Relaxed point defects in GeAs2Se4 (R-3m)

Each is one defect in a periodic cell, named by the atoms that it adds and removes. Nearby atoms may have rearranged, and its site needn't be the most stable one. Unless it was free, the lattice is the bulk crystal's, which may come from another functional.

One interstitial Fe atom (As14FeGe7Se28, charge -1, atomic moments summing to 1.1 μB), loosely relaxed in r2SCAN+rVV10:
50
Lattice="-9.5497 -3.3081 0 -7.6397 6.6162 0 -1.9099 -1.1027 -12.5643" pbc="T T T"
Ge -9.55 -1.102 -12.494
Ge -18.982 2.247 -12.498
Ge -7.609 2.189 -12.484
Se -13.344 3.287 -11.093
Se -9.539 -3.316 -10.977
Se -11.44 -0.074 -11.013
Se -7.648 -0.019 -10.971
Se -3.813 -0.034 -10.975
Se -9.574 3.305 -11.034
Se -15.277 -0.047 -10.915
As -11.301 -1.975 -9.328
As -5.491 1.398 -9.309
As -9.297 1.013 -9.235
As -11.291 4.523 -9.189
As -7.616 4.428 -8.993
As -7.225 -2.429 -8.854
As -13.253 1.454 -8.933
Se -13.293 -1.023 -7.843
Se -9.54 -1.013 -7.829
Se -7.607 2.135 -7.821
Se -9.533 5.475 -7.804
Se -11.399 2.283 -7.668
Se -5.528 -1.26 -7.626
Fe -13.907 2.908 -7.268
Se -15.901 1.912 -7.03
Se -13.561 3.217 -4.889
Se -9.715 -3.226 -4.769
Se -11.575 -0.051 -4.833
Se -7.715 -0.039 -4.849
Se -3.847 -0.035 -4.832
Se -5.778 3.155 -4.793
Se -9.555 3.293 -4.821
As -7.756 -2.203 -3.45
As -11.451 -2.027 -3.354
As -13.433 1.115 -3.415
As -5.728 1.127 -3.394
As -9.496 1.2 -3.441
As -11.389 4.57 -3.378
As -7.639 4.43 -3.325
Se -5.719 -1.19 -1.687
Se -9.592 -1.091 -1.68
Se -11.51 2.14 -1.682
Se -15.343 2.179 -1.698
Se -7.655 2.206 -1.74
Se -9.593 5.457 -1.688
Se -3.916 2.186 -1.623
Ge -13.277 3.418 -0.157
Ge -11.44 0.041 -0.091
Ge -3.775 0.02 -0.022
Ge -9.511 3.4 -0.039

One interstitial Fe atom (As14FeGe7Se28, charge +1, atomic moments summing to 1.3 μB), relaxed in r2SCAN+rVV10:
50
Lattice="-9.5497 -3.3081 0 -7.6397 6.6162 0 -1.9099 -1.1027 -12.5643" pbc="T T T"
Ge -18.957 2.241 -12.553
Ge -7.542 2.196 -12.504
Ge -9.516 -1.15 -12.406
Se -9.554 -3.298 -11.001
Se -11.443 -0.078 -10.998
Se -7.639 -0.018 -10.969
Se -3.84 0.049 -10.967
Se -13.356 3.354 -11.024
Se -9.587 3.371 -11.004
Se -15.277 -0.051 -10.913
As -5.401 1.353 -9.378
As -11.252 -1.979 -9.341
As -11.265 4.437 -9.252
As -9.247 1.002 -9.217
As -7.197 -2.436 -9.079
As -13.27 1.343 -8.931
As -7.644 4.343 -8.756
Se -9.505 -0.996 -7.855
Se -13.283 -0.985 -7.837
Se -7.686 2.114 -7.683
Se -11.464 2.312 -7.699
Se -9.593 5.437 -7.743
Se -5.691 -1.328 -7.64
Fe -13.867 2.919 -7.222
Se -15.872 1.929 -6.897
Se -7.717 -0.016 -4.869
Se -9.76 -3.069 -4.821
Se -3.909 -0.061 -4.84
Se -11.602 0.033 -4.823
Se -5.799 3.105 -4.831
Se -13.524 3.235 -4.848
Se -9.538 3.331 -4.82
As -5.713 0.988 -3.556
As -7.776 -2.236 -3.501
As -13.372 1.068 -3.428
As -9.474 1.209 -3.445
As -7.645 4.265 -3.406
As -11.363 -1.983 -3.323
As -11.378 4.573 -3.29
Se -7.699 2.314 -1.778
Se -5.697 -1.189 -1.678
Se -9.605 -1.031 -1.708
Se -11.541 2.134 -1.69
Se -9.581 5.504 -1.695
Se -3.95 2.219 -1.581
Se -15.358 2.26 -1.629
Ge -13.304 3.349 -0.241
Ge -11.465 0.028 -0.085
Ge -9.449 3.427 -0.059
Ge -3.77 0.019 -0.017

One interstitial Fe atom (As14FeGe7Se28, charge +3, atomic moments summing to 4.5 μB), loosely relaxed in r2SCAN+rVV10:
50
Lattice="-9.5497 -3.3081 0 -7.6397 6.6162 0 -1.9099 -1.1027 -12.5643" pbc="T T T"
Ge -11.477 2.111 -12.518
Se -11.435 0.091 -10.951
Se -3.879 0.145 -10.959
Se -9.524 3.175 -10.956
Se -9.471 -3.217 -10.919
Se -15.249 0.05 -10.867
Se -13.398 3.379 -10.887
Se -7.627 0.053 -10.84
Fe -9.57 5.45 -10.241
As -7.711 -2.33 -9.155
As -5.711 0.891 -9.249
As -9.433 1.085 -9.178
As -13.272 1.008 -9.105
As -7.318 4.15 -9.12
As -11.739 4.234 -9.145
As -11.413 -2.022 -8.675
Se -5.698 -1.096 -7.743
Se -1.875 -0.855 -7.664
Se -15.233 2.176 -7.72
Se -7.573 2.198 -7.713
Se -11.461 2.288 -7.729
Se -9.427 -0.977 -7.59
Se -13.33 -0.943 -7.578
Se -11.506 0.084 -4.859
Se -13.452 3.388 -4.871
Se -9.572 -3.32 -4.848
Se -3.862 0.002 -4.792
Se -7.694 0.058 -4.822
Se -9.597 3.315 -4.839
Se -5.773 3.286 -4.794
As -7.677 -2.225 -3.575
As -11.511 -2.345 -3.461
As -13.352 0.947 -3.452
As -9.645 1.139 -3.51
As -7.62 4.268 -3.46
As -11.587 4.318 -3.448
As -5.746 0.992 -3.334
Se -11.478 2.273 -1.661
Se -3.8 2.27 -1.694
Se -9.575 5.629 -1.669
Se -9.545 -1.056 -1.565
Se -5.724 -1.056 -1.616
Se -15.294 2.266 -1.608
Se -7.636 2.272 -1.613
Ge -9.563 -3.319 -0.384
Ge -11.387 -0.006 -0.076
Ge -5.735 3.281 -0.075
Ge -7.627 -0.039 -0.016
Ge -3.792 -0.017 -0.006
Ge -13.431 3.245 -0.011

One interstitial Co atom (As14CoGe7Se28, charge +3), relaxed in r2SCAN+rVV10:
50
Lattice="-9.5497 -3.3081 0 -7.6397 6.6162 0 -1.9099 -1.1027 -12.5643" pbc="T T T"
Ge -9.549 -1.053 -12.47
Ge -5.845 -1.077 -12.47
Ge -7.649 2.197 -12.445
Co -11.128 4.234 -12.167
Se -3.838 -0.168 -11.086
Se -13.222 3.444 -11.072
Se -9.688 -3.392 -11.014
Se -11.432 0.198 -11.025
Se -7.725 0.071 -10.859
Se -15.286 0.042 -10.74
Se -9.529 3.302 -10.683
As -9.607 1.097 -9.361
As -7.494 4.311 -9.232
As -11.415 -2.427 -9.115
As -5.697 1.292 -9.064
As -7.589 -2.248 -8.881
As -13.341 1.211 -8.866
As -11.535 4.437 -8.751
Se -9.552 -1.282 -7.756
Se -7.521 2.261 -7.785
Se -13.298 -0.945 -7.694
Se -15.227 2.237 -7.573
Se -11.431 2.284 -7.55
Se -9.658 5.6 -7.588
Se -5.843 -1.071 -7.537
Se -7.725 0.07 -4.984
Se -11.457 0.05 -4.92
Se -9.582 3.32 -4.869
Se -5.694 3.302 -4.917
Se -9.692 -3.383 -4.793
Se -3.958 0.053 -4.835
Se -13.519 3.293 -4.825
As -5.802 1.1 -3.661
As -9.504 1.188 -3.677
As -13.352 0.959 -3.582
As -7.615 -2.381 -3.429
As -11.547 -2.207 -3.358
As -7.735 4.46 -3.431
As -11.623 4.419 -3.273
Se -9.676 5.568 -1.876
Se -5.774 -1.152 -1.705
Se -3.837 2.306 -1.663
Se -15.267 2.28 -1.648
Se -11.363 2.339 -1.58
Se -9.624 -1.226 -1.533
Se -7.616 2.215 -1.527
Ge -9.44 3.084 -0.206
Ge -16.937 3.355 -0.199
Ge -11.497 -0.269 -0.064
Ge -13.183 3.416 -0.042

One interstitial Co atom (As14CoGe7Se28, charge +1, atomic moments summing to 1.9 μB), relaxed in r2SCAN+rVV10:
50
Lattice="-9.5497 -3.3081 0 -7.6397 6.6162 0 -1.9099 -1.1027 -12.5643" pbc="T T T"
Ge -13.436 -1.155 -12.558
Ge -11.407 -4.353 -12.5
Ge -7.699 2.229 -12.509
Ge -15.271 2.394 -12.51
Ge -11.487 2.377 -12.503
Se -13.337 3.242 -10.958
Se -9.525 3.223 -10.977
Se -9.508 -3.366 -10.934
Se -15.299 -0.105 -10.914
Se -11.495 -0.087 -10.877
Se -7.638 -0.054 -10.901
Se -3.747 -0.048 -10.938
As -11.539 -2.043 -9.348
As -9.361 0.993 -9.278
As -5.686 1.297 -9.264
As -13.305 1.184 -9.133
As -7.664 4.477 -9.067
As -7.584 -2.203 -9.007
As -11.413 4.402 -8.851
Se -13.321 -1.095 -7.817
Se -9.429 -1.122 -7.79
Se -7.539 2.169 -7.822
Se -11.408 1.975 -7.655
Se -15.274 2.149 -7.696
Se -5.669 -1.176 -7.599
Se -9.49 5.437 -7.593
Co -11.438 4.125 -6.4
Se -3.8 -0.145 -4.927
Se -7.782 -0.01 -4.851
Se -5.893 3.295 -4.852
Se -9.451 -3.282 -4.832
Se -11.553 -0.099 -4.833
Se -13.297 3.316 -4.843
Se -9.659 3.276 -4.848
As -6.015 1.29 -3.453
As -11.44 4.498 -3.471
As -11.607 -2.085 -3.398
As -7.812 -2.006 -3.389
As -9.72 1.196 -3.425
As -13.275 1.316 -3.351
As -7.451 4.644 -3.403
Se -9.548 -1.146 -1.681
Se -11.499 2.107 -1.69
Se -7.666 2.125 -1.727
Se -3.788 2.137 -1.698
Se -15.256 2.16 -1.695
Se -5.711 -1.107 -1.548
Se -9.577 5.476 -1.541
Ge -3.778 0.051 -0.154
Ge -7.604 0.04 -0.097

One interstitial Co atom (As14CoGe7Se28, charge -1), relaxed in r2SCAN+rVV10:
50
Lattice="-9.5497 -3.3081 0 -7.6397 6.6162 0 -1.9099 -1.1027 -12.5643" pbc="T T T"
Ge -15.349 2.171 -12.54
Ge -9.575 -1.157 -12.242
Se -13.27 3.239 -11.222
Se -15.278 -0.003 -11.077
Se -9.543 -3.378 -11.023
Se -3.8 0.041 -10.952
Se -9.526 3.28 -11.03
Se -7.606 -0.228 -10.783
Se -11.494 -0.065 -10.824
As -10.931 4.672 -9.535
As -7.375 -2.126 -9.067
As -11.428 -1.883 -9.052
As -5.479 1.01 -9.136
Co -12.853 3.688 -9.022
As -9.601 1.152 -8.935
As -13.536 1.506 -8.769
As -7.539 4.214 -8.756
Se -5.73 -1.059 -7.672
Se -9.432 5.316 -7.703
Se -13.33 -1.379 -7.625
Se -9.772 -0.869 -7.572
Se -7.654 2.019 -7.6
Se -11.599 2.291 -7.568
Se -15.498 2.028 -7.321
Se -9.704 -3.213 -4.9
Se -7.623 -0.102 -4.902
Se -11.649 -0.025 -4.886
Se -13.537 3.238 -4.896
Se -5.794 3.173 -4.867
Se -3.827 -0.126 -4.817
Se -9.597 3.215 -4.822
As -7.736 -2.164 -3.605
As -11.443 -2.108 -3.484
As -13.449 1.074 -3.547
As -5.779 1.065 -3.444
As -9.593 1.266 -3.35
As -7.714 4.251 -3.406
As -11.56 4.58 -3.252
Se -7.648 2.182 -1.89
Se -9.58 -1.159 -1.686
Se -5.744 -1.098 -1.695
Se -11.475 2.119 -1.695
Se -3.913 2.231 -1.656
Se -9.581 5.416 -1.708
Se -15.375 2.131 -1.625
Ge -9.455 -3.212 -0.143
Ge -11.482 0.059 -0.136
Ge -5.583 3.428 -0.067
Ge -3.882 -0.008 -0.033
Ge -9.461 3.348 -0.045

One interstitial Co atom (As14CoGe7Se28, atomic moments summing to 1 μB), relaxed in r2SCAN+rVV10:
50
Lattice="-9.5497 -3.3081 0 -7.6397 6.6162 0 -1.9099 -1.1027 -12.5643" pbc="T T T"
Ge -15.366 2.154 -12.532
Ge -9.596 -1.168 -12.273
Se -13.292 3.232 -11.239
Se -15.252 -0.033 -11.072
Se -9.545 -3.374 -11.009
Se -3.788 0.021 -10.989
Se -9.505 3.261 -11.036
Se -11.514 -0.061 -10.811
Se -7.65 -0.202 -10.727
As -10.891 4.671 -9.58
As -11.475 -1.873 -9.08
As -5.56 1.019 -9.098
Co -12.835 3.673 -9.079
As -7.438 -2.116 -9.044
As -9.55 1.109 -9.02
As -7.515 4.285 -8.79
As -13.579 1.489 -8.684
Se -5.755 -1.082 -7.664
Se -9.439 5.305 -7.704
Se -13.36 -1.363 -7.623
Se -9.766 -0.892 -7.613
Se -7.576 2.038 -7.641
Se -11.646 2.28 -7.549
Se -15.512 2.081 -7.282
Se -9.686 -3.261 -4.891
Se -7.649 -0.097 -4.87
Se -11.646 -0.046 -4.898
Se -13.484 3.265 -4.868
Se -3.831 -0.114 -4.83
Se -9.582 3.21 -4.823
Se -5.813 3.207 -4.831
As -11.481 -2.145 -3.552
As -7.748 -2.135 -3.54
As -13.398 1.128 -3.532
As -5.786 1.085 -3.373
As -9.542 1.242 -3.361
As -7.68 4.262 -3.448
As -11.56 4.557 -3.284
Se -7.652 2.169 -1.855
Se -9.556 -1.152 -1.665
Se -5.754 -1.109 -1.703
Se -11.464 2.114 -1.695
Se -15.357 2.105 -1.623
Se -3.907 2.193 -1.647
Se -9.61 5.459 -1.648
Ge -9.448 -3.215 -0.149
Ge -3.846 -0.002 -0.075
Ge -11.447 0.073 -0.119
Ge -9.476 3.387 -0.109
Ge -5.575 3.41 -0.053

One interstitial Co atom (As14CoGe7Se28, charge +2, atomic moments summing to 2.7 μB), loosely relaxed in r2SCAN+rVV10:
50
Lattice="-9.5497 -3.3081 0 -7.6397 6.6162 0 -1.9099 -1.1027 -12.5643" pbc="T T T"
Ge -13.373 -1.231 -12.536
Ge -7.734 2.22 -12.501
Ge -15.207 2.291 -12.519
Ge -9.545 -1.101 -12.437
Co -11.448 4.389 -12.08
Se -9.587 -3.308 -11.024
Se -7.596 -0.042 -11.007
Se -11.41 0.081 -11.001
Se -15.274 -0.029 -10.778
Se -3.812 0.055 -10.836
Se -13.421 3.301 -10.793
Se -9.512 3.269 -10.784
As -5.57 1.148 -9.165
As -13.424 1.195 -9.193
As -7.616 4.268 -9.165
As -9.589 1.178 -9.103
As -11.431 -2.261 -8.969
As -7.577 -2.211 -8.978
As -11.434 4.453 -8.837
Se -13.331 -1.131 -7.712
Se -15.181 2.212 -7.713
Se -11.367 2.231 -7.675
Se -7.612 2.271 -7.745
Se -9.539 -1.105 -7.632
Se -5.728 -1.133 -7.601
Se -9.524 5.571 -7.585
Se -5.721 3.229 -4.975
Se -7.66 -0.005 -4.902
Se -11.479 0.072 -4.94
Se -13.506 3.223 -4.885
Se -9.606 -3.295 -4.804
Se -3.886 -0.026 -4.818
Se -9.583 3.319 -4.817
As -13.411 1.058 -3.729
As -5.747 1.068 -3.627
As -7.709 -2.306 -3.51
As -9.589 1.22 -3.54
As -7.662 4.433 -3.363
As -11.526 -2.18 -3.341
As -11.482 4.409 -3.268
Se -9.553 5.528 -1.936
Se -9.596 -1.139 -1.612
Se -5.701 -1.128 -1.591
Se -11.427 2.218 -1.646
Se -3.805 2.167 -1.568
Se -15.316 2.255 -1.649
Se -7.664 2.282 -1.612
Ge -9.331 -3.171 -0.158
Ge -9.564 3.049 -0.159
Ge -4.021 0.132 -0.131

One interstitial Co atom (As14CoGe7Se28, charge +4, atomic moments summing to 2.6 μB), loosely relaxed in r2SCAN+rVV10:
50
Lattice="-9.5497 -3.3081 0 -7.6397 6.6162 0 -1.9099 -1.1027 -12.5643" pbc="T T T"
Ge -13.373 -1.298 -12.546
Ge -9.505 -1.111 -12.48
Ge -7.768 2.143 -12.465
Co -11.462 4.182 -12.123
Se -9.521 -3.335 -11.102
Se -7.588 0.003 -11.033
Se -11.434 0.126 -10.96
Se -3.802 -0.041 -10.94
Se -13.425 3.316 -10.905
Se -15.239 0.036 -10.775
Se -9.521 3.286 -10.803
As -13.359 1.21 -9.299
As -9.648 1.37 -9.206
As -5.574 1.173 -9.149
As -7.448 4.345 -9.142
As -11.412 -2.307 -8.833
As -7.691 -2.164 -8.804
As -11.5 4.558 -8.735
Se -7.519 2.311 -7.783
Se -13.272 -1.096 -7.722
Se -15.166 2.224 -7.687
Se -11.395 2.307 -7.688
Se -9.564 -1.182 -7.53
Se -5.815 -1.037 -7.502
Se -9.594 5.553 -7.477
Se -11.429 0.003 -4.986
Se -7.708 0.119 -5.019
Se -5.664 3.242 -5.013
Se -13.46 3.168 -4.882
Se -9.59 -3.413 -4.774
Se -3.947 -0.026 -4.791
Se -9.64 3.341 -4.85
As -13.356 1.003 -3.749
As -9.53 1.139 -3.709
As -5.812 1.106 -3.71
As -7.676 -2.479 -3.458
As -7.69 4.426 -3.398
As -11.53 -2.168 -3.299
As -11.482 4.381 -3.298
Se -9.554 5.481 -1.9
Se -15.284 2.29 -1.727
Se -9.619 -1.142 -1.619
Se -5.734 -1.111 -1.557
Se -3.781 2.163 -1.585
Se -11.451 2.245 -1.54
Se -7.716 2.315 -1.479
Ge -9.36 -3.159 -0.146
Ge -3.968 0.141 -0.099
Ge -9.617 2.983 -0.11
Ge -13.284 3.477 0
